Relaxed surfaces of PtCu6O8 (C2/m)

Miller indices refer to the conventional cell with roughly a = 11.8 Å, b = 5.7 Å, c = 10.3 Å, beta = 89.7°. A slab's termination, or an adsorbate's site, needn't be the most stable one. Unless it was free, the lattice is the bulk crystal's, which may come from another functional.

A (101) slab (24 Cu, 32 O and 4 Pt atoms, net moment 1.6 μB), relaxed in r2SCAN with the first 26 atoms held:
60
Lattice="5.6636 0 0 0 15.4799 0 0 0 21.9813" pbc="T T F"
Pt 0 9.561 9.482
Cu 2.832 9.574 9.497
O 0 0.636 9.602
O 2.832 0.633 9.629
O 0 13.538 9.991
O 2.832 13.574 9.986
Cu 1.439 12.314 10.399
Cu 4.225 12.314 10.399
O 0 11.089 10.807
O 2.832 11.053 10.812
O 0 8.511 11.196
O 2.832 8.514 11.169
Pt 0 15.066 11.316
Cu 2.832 15.053 11.301
Cu 1.42 7.297 11.615
Cu 4.243 7.297 11.615
O 2.832 6.143 11.966
O 0 6.231 12.128
O 2.832 3.479 12.312
O 2.832 1.101 12.395
Cu 1.416 2.287 12.429
Cu 4.248 2.287 12.429
Cu 0 10.046 12.448
Cu 2.832 10.007 12.409
O 0 1.095 12.545
O 0 3.473 12.462
O 2.832 6.157 6.879
O 0 6.071 6.981
O 0 13.169 7.211
O 2.832 13.193 7.251
Pt 2.832 4.413 7.59
Cu 1.418 12 7.627
Cu 4.246 12 7.627
Cu 0 4.41 7.661
Cu 1.422 7.085 7.684
Cu 4.242 7.085 7.684
O 0 10.775 7.917
O 2.832 2.609 8.113
O 2.832 10.876 8.064
O 0 2.73 8.284
Cu 0 14.618 8.326
O 2.832 8.071 8.367
Cu 2.832 14.623 8.391
O 0 7.895 8.526
Cu 1.419 1.731 8.947
Cu 4.244 1.731 8.947
O 2.832 13.871 12.802
O 0 13.93 12.925
Cu 1.418 12.731 13.151
Cu 4.245 12.731 13.151
Cu 0 5.036 13.527
Pt 2.832 5.024 13.517
O 0 11.587 13.517
O 2.832 11.565 13.484
O 2.832 8.835 13.938
O 0 8.852 13.961
Cu 1.405 7.698 14.339
Cu 4.259 7.698 14.339
O 0 6.498 14.737
O 2.832 6.538 14.745

A (101) slab (24 Cu, 32 O and 4 Pt atoms, net moment 1.7 μB), relaxed in r2SCAN with the first 34 atoms held:
60
Lattice="5.6636 0 0 0 15.4799 0 0 0 21.9813" pbc="T T F"
O 2.832 6.157 5.629
O 0 6.071 5.731
O 0 13.169 5.961
O 2.832 13.193 6.001
Pt 2.832 4.413 6.34
Cu 0 4.41 6.411
Cu 1.422 7.085 6.434
Cu 4.242 7.085 6.434
Cu 1.418 12 6.377
Cu 4.246 12 6.377
O 0 10.775 6.667
O 2.832 10.876 6.814
O 2.832 2.609 6.863
O 0 2.73 7.034
O 2.832 8.071 7.117
Cu 0 14.618 7.076
Cu 2.832 14.623 7.141
O 0 7.895 7.276
Cu 1.419 1.731 7.697
Cu 4.244 1.731 7.697
Pt 0 9.561 8.232
Cu 2.832 9.574 8.247
O 0 0.636 8.352
O 2.832 0.633 8.379
O 0 13.538 8.741
O 2.832 13.574 8.736
Cu 1.439 12.314 9.149
Cu 4.225 12.314 9.149
O 0 11.089 9.557
O 2.832 11.053 9.562
O 0 8.511 9.946
O 2.832 8.514 9.919
Pt 0 15.066 10.066
Cu 2.832 15.053 10.051
Cu 1.415 7.267 10.179
Cu 4.248 7.267 10.179
O 0 6.1 10.44
O 2.832 6.068 10.483
O 2.832 1.099 11.106
O 2.832 3.447 11.226
Cu 2.832 10.037 11.196
Cu 0 10.064 11.231
O 0 1.074 11.305
Cu 1.412 2.267 11.316
Cu 4.251 2.267 11.316
O 2.832 13.901 11.565
O 0 13.952 11.684
O 0 3.396 11.76
Cu 1.418 12.765 11.911
Cu 4.245 12.765 11.911
Cu 0 5.183 12.086
Pt 2.832 5.128 12.173
O 2.832 11.611 12.247
O 0 11.625 12.276
O 2.832 8.974 12.746
O 0 8.978 12.752
Cu 1.411 7.82 13.02
Cu 4.253 7.82 13.02
O 0 6.619 13.269
O 2.832 6.655 13.356

A (101) slab (24 Cu, 32 O and 4 Pt atoms, net moment 1.6 μB), relaxed in r2SCAN with the first 32 atoms held:
60
Lattice="5.6636 0 0 0 15.4799 0 0 0 21.9813" pbc="T T F"
O 0 6.498 5.995
O 2.832 6.538 5.986
Cu 1.405 7.698 6.392
Cu 4.259 7.698 6.392
O 2.832 8.835 6.794
O 0 8.852 6.77
Cu 0 5.036 7.204
Pt 2.832 5.024 7.214
O 0 11.587 7.214
O 2.832 11.565 7.247
Cu 1.418 12.731 7.581
Cu 4.245 12.731 7.581
O 0 13.93 7.806
O 2.832 13.871 7.929
O 0 1.095 8.186
O 2.832 1.101 8.336
Cu 1.416 2.287 8.303
Cu 4.248 2.287 8.303
O 0 3.473 8.269
Cu 0 10.046 8.283
Cu 2.832 10.007 8.323
O 2.832 3.479 8.419
O 0 6.231 8.604
O 2.832 6.143 8.765
Cu 1.42 7.297 9.117
Cu 4.243 7.297 9.117
Pt 0 15.066 9.415
Cu 2.832 15.053 9.431
O 0 8.511 9.535
O 2.832 8.514 9.562
O 0 11.089 9.924
O 2.832 11.053 9.919
Cu 1.439 12.296 10.241
Cu 4.225 12.296 10.241
O 0 13.472 10.581
O 2.832 13.515 10.62
O 0 0.532 11.227
O 2.832 0.541 11.229
Pt 0 9.581 11.243
Cu 2.832 9.563 11.26
Cu 1.417 1.637 11.892
Cu 4.247 1.637 11.892
O 0 7.921 12.222
O 2.832 8.04 12.343
Cu 2.832 14.496 12.33
Cu 0 14.52 12.423
O 0 2.653 12.525
O 2.832 2.532 12.714
O 2.832 10.804 12.712
O 0 10.724 12.846
Cu 1.42 7.06 13.021
Cu 4.244 7.06 13.021
Cu 0 4.356 13.083
Cu 1.415 11.929 13.114
Cu 4.249 11.929 13.114
Pt 2.832 4.355 13.157
O 0 13.083 13.531
O 2.832 13.095 13.482
O 0 6.037 13.71
O 2.832 6.12 13.809

A (101) slab with H2O added as an adsorbate (24 Cu, 2 H, 33 O and 4 Pt atoms, net moment 1.5 μB), relaxed in r2SCAN with the first 34 atoms held:
63
Lattice="5.6636 0 0 0 15.4799 0 0 0 21.9813" pbc="T T F"
O 2.832 6.157 5.629
O 0 6.071 5.731
O 0 13.169 5.961
O 2.832 13.193 6.001
Pt 2.832 4.413 6.34
Cu 0 4.41 6.411
Cu 1.422 7.085 6.434
Cu 4.242 7.085 6.434
Cu 1.418 12 6.377
Cu 4.246 12 6.377
O 0 10.775 6.667
O 2.832 10.876 6.814
O 2.832 2.609 6.863
O 0 2.73 7.034
O 2.832 8.071 7.117
Cu 0 14.618 7.076
Cu 2.832 14.623 7.141
O 0 7.895 7.276
Cu 1.419 1.731 7.697
Cu 4.244 1.731 7.697
Pt 0 9.561 8.232
Cu 2.832 9.574 8.247
O 0 0.636 8.352
O 2.832 0.633 8.379
O 0 13.538 8.741
O 2.832 13.574 8.736
Cu 1.439 12.314 9.149
Cu 4.225 12.314 9.149
O 0 11.089 9.557
O 2.832 11.053 9.562
O 0 8.511 9.946
O 2.832 8.514 9.919
Pt 0 15.066 10.066
Cu 2.832 15.053 10.051
Cu 1.417 7.275 10.2
Cu 4.241 7.269 10.199
O 0.003 6.121 10.47
O 2.82 6.078 10.518
O 2.834 1.114 11.087
O 2.839 3.466 11.16
Cu 2.846 10.038 11.195
Cu 0.014 10.065 11.23
O 0.001 1.083 11.299
Cu 1.416 2.282 11.3
Cu 4.255 2.281 11.278
O 2.837 13.907 11.568
O 0.004 13.956 11.687
O 5.662 3.404 11.782
Cu 1.424 12.766 11.91
Cu 4.251 12.766 11.909
Cu 0.04 5.193 12.104
Pt 2.87 5.11 12.197
O 2.838 11.61 12.245
O 0.006 11.623 12.276
O 0.046 8.975 12.749
O 2.878 8.98 12.746
Cu 1.459 7.821 13.032
Cu 4.299 7.823 13.025
O 0.044 6.618 13.308
O 2.885 6.665 13.396
O 2.991 4.059 14.047
H 3.803 3.532 14.059
H 3.133 4.806 14.653

A (101) slab with NH3 added as an adsorbate (24 Cu, 3 H, 1 N, 32 O and 4 Pt atoms, net moment 1.5 μB), relaxed in r2SCAN with the first 34 atoms held:
64
Lattice="5.6636 0 0 0 15.4799 0 0 0 21.9813" pbc="T T F"
O 2.832 6.157 5.629
O 0 6.071 5.731
O 0 13.169 5.961
O 2.832 13.193 6.001
Pt 2.832 4.413 6.34
Cu 0 4.41 6.411
Cu 1.422 7.085 6.434
Cu 4.242 7.085 6.434
Cu 1.418 12 6.377
Cu 4.246 12 6.377
O 0 10.775 6.667
O 2.832 10.876 6.814
O 2.832 2.609 6.863
O 0 2.73 7.034
O 2.832 8.071 7.117
Cu 0 14.618 7.076
Cu 2.832 14.623 7.141
O 0 7.895 7.276
Cu 1.419 1.731 7.697
Cu 4.244 1.731 7.697
Pt 0 9.561 8.232
Cu 2.832 9.574 8.247
O 0 0.636 8.352
O 2.832 0.633 8.379
O 0 13.538 8.741
O 2.832 13.574 8.736
Cu 1.439 12.314 9.149
Cu 4.225 12.314 9.149
O 0 11.089 9.557
O 2.832 11.053 9.562
O 0 8.511 9.946
O 2.832 8.514 9.919
Pt 0 15.066 10.066
Cu 2.832 15.053 10.051
Cu 1.422 7.277 10.222
Cu 4.242 7.278 10.222
O 0 6.134 10.518
O 2.833 6.101 10.571
O 2.833 1.128 11.068
O 2.833 3.475 11.219
Cu 2.831 10.041 11.196
Cu 5.662 10.068 11.23
O 0.001 1.089 11.294
Cu 1.41 2.289 11.306
Cu 4.255 2.29 11.308
O 2.831 13.914 11.573
O 5.663 13.961 11.69
O 0.001 3.402 11.858
Cu 1.417 12.77 11.91
Cu 4.245 12.77 11.91
Cu 5.661 5.2 12.152
O 2.831 11.615 12.245
Pt 2.829 5.113 12.272
O 5.663 11.628 12.276
O 2.828 8.988 12.751
O 5.66 8.981 12.751
Cu 1.409 7.833 13.047
Cu 4.247 7.833 13.047
O 5.66 6.634 13.347
O 2.828 6.691 13.443
N 2.808 4.001 14.018
H 1.976 3.419 14.062
H 3.622 3.396 14.085
H 2.807 4.65 14.802
